Relaxed structures: P-421c Pd4Se(100) on Fm-3m Au(111)

1 cell of Pd4Se(100) on 4 of Au(111), with [010] along [1-21]; the film is strained by +2.4% and −4.2% in the plane and +1.2% along its normal. The learned potential PET-MAD placed the film on the substrate, for up to three pairs of terminations. DFT then relaxed up to 6 Å on each side of the interface, with the rest of the substrate held and the rest of the film rigid, and the same atoms of each slab alone.

The interface (20 Au, 20 Pd and 5 Se atoms), relaxed in r2SCAN+rVV10:
45
Lattice="0 5.0357 0 -5.8147 0 0 0 0 38.4" pbc="T T F"
Au -5.813 1.676 7.271
Au -2.906 1.676 7.271
Au -4.359 4.194 7.271
Au -1.452 4.194 7.271
Au -4.361 2.514 9.699
Au -1.454 2.514 9.699
Au -2.907 5.032 9.699
Au 0 5.032 9.699
Au -4.361 0.839 12.07
Au -1.454 0.839 12.07
Au -2.907 3.357 12.07
Au 0 3.357 12.07
Au -5.811 1.673 14.438
Au -2.89 1.7 14.416
Au -4.363 4.21 14.434
Au -1.45 4.195 14.442
Au -2.9 0.065 16.766
Au -4.335 2.523 16.761
Au -1.407 2.478 16.83
Au -0.036 5.006 16.829
Pd -2.844 3.489 18.926
Pd -4.442 0.769 19.032
Pd -5.716 3.301 19.037
Pd -1.397 0.828 19.291
Se -3.166 1.924 20.683
Pd -1.332 3.673 21.219
Pd -4.157 4.072 21.453
Pd -5.432 1.536 21.658
Pd -2.232 0.913 22.568
Se -0.133 4.602 23.115
Pd -2.193 3.283 23.859
Pd -5.11 2.707 24.361
Pd -4.008 0.186 24.529
Pd -1.11 0.714 25.077
Se -3.106 2.057 25.777
Pd -1.111 3.412 26.501
Pd -3.983 3.917 27.034
Pd -5.13 1.378 27.138
Pd -2.19 0.922 27.701
Se -0.161 4.54 28.466
Pd -2.155 3.279 29.237
Pd -5.029 2.67 29.651
Pd -3.993 0.193 29.834
Pd -1.168 0.801 30.25
Se -3.112 2.056 31.101

The strained slab of P-421c Pd4Se(100) alone (20 Pd and 5 Se atoms), relaxed in r2SCAN+rVV10:
25
Lattice="0 5.0357 0 -5.8147 0 0 0 0 25.6" pbc="T T F"
Pd -2.019 3.41 6.569
Pd -5.167 2.78 7.231
Pd -4.128 0.163 7.318
Pd -1.055 0.695 7.623
Se -3.011 2.045 8.207
Pd -1.124 3.471 9.153
Pd -3.966 3.831 9.701
Pd -5.162 1.399 9.8
Pd -2.263 0.938 10.32
Se -0.193 4.597 11.059
Pd -2.173 3.249 11.777
Pd -5.099 2.709 12.28
Pd -3.996 0.189 12.448
Pd -1.099 0.717 12.995
Se -3.094 2.06 13.695
Pd -1.1 3.414 14.419
Pd -3.972 3.919 14.952
Pd -5.119 1.381 15.056
Pd -2.179 0.924 15.619
Se -0.149 4.543 16.385
Pd -2.144 3.281 17.155
Pd -5.018 2.673 17.569
Pd -3.982 0.195 17.752
Pd -1.157 0.804 18.168
Se -3.101 2.059 19.02

The interface (20 Au, 20 Pd and 5 Se atoms), relaxed in r2SCAN+rVV10:
45
Lattice="0 5.0357 0 -5.8147 0 0 0 0 38.4" pbc="T T F"
Au -5.813 1.676 7.361
Au -2.906 1.676 7.361
Au -4.359 4.194 7.361
Au -1.452 4.194 7.361
Au -4.361 2.514 9.789
Au -1.454 2.514 9.789
Au -2.907 5.032 9.789
Au 0 5.032 9.789
Au -4.361 0.839 12.16
Au -1.454 0.839 12.16
Au -2.907 3.357 12.16
Au 0 3.357 12.16
Au -5.811 1.647 14.537
Au -2.923 1.716 14.498
Au -4.397 4.162 14.514
Au -1.438 4.184 14.524
Au -2.944 0.057 16.713
Au -1.415 2.428 16.89
Au -4.405 2.53 17.027
Au -5.811 4.992 16.963
Se -2.352 3.901 19.003
Pd -4.22 0.627 19.159
Pd -1.362 1.02 19.406
Pd -5.765 3.392 19.503
Pd -3.321 2.725 20.763
Se -5.51 1.48 21.177
Pd -3.565 0.111 21.919
Pd -0.685 4.481 22.093
Pd -1.601 1.964 22.711
Pd -4.648 2.6 23.194
Se -2.614 3.884 23.82
Pd -4.662 0.185 24.55
Pd -1.752 0.718 25.095
Pd -0.65 3.238 25.263
Pd -3.567 2.71 25.811
Se -5.548 1.353 26.479
Pd -3.506 5.024 27.263
Pd -1.774 2.134 27.837
Pd -0.592 4.59 27.779
Pd -4.636 2.465 28.408
Se -2.698 3.9 29.35
Pd -4.664 0.196 29.976
Pd -1.594 0.787 30.217
Pd -0.569 3.182 30.363
Pd -3.763 2.551 30.978

The strained slab of P-421c Pd4Se(100) alone (20 Pd and 5 Se atoms), relaxed in r2SCAN+rVV10:
25
Lattice="0 5.0357 0 -5.8147 0 0 0 0 25.6" pbc="T T F"
Se -2.68 3.821 6.629
Pd -4.625 0.058 7.43
Pd -1.845 0.721 7.859
Pd -0.784 3.292 8.093
Pd -3.635 2.679 8.538
Se -5.645 1.365 9.183
Pd -3.598 5.018 9.995
Pd -0.649 4.537 10.547
Pd -1.808 2.002 10.652
Pd -4.711 2.497 11.188
Se -2.7 3.856 11.92
Pd -4.692 0.168 12.597
Pd -1.782 0.701 13.143
Pd -0.679 3.222 13.311
Pd -3.597 2.693 13.858
Se -5.578 1.337 14.526
Pd -3.535 5.008 15.31
Pd -0.622 4.574 15.827
Pd -1.804 2.118 15.885
Pd -4.666 2.449 16.456
Se -2.728 3.883 17.397
Pd -4.694 0.179 18.024
Pd -1.624 0.771 18.264
Pd -0.599 3.165 18.41
Pd -3.793 2.535 19.026
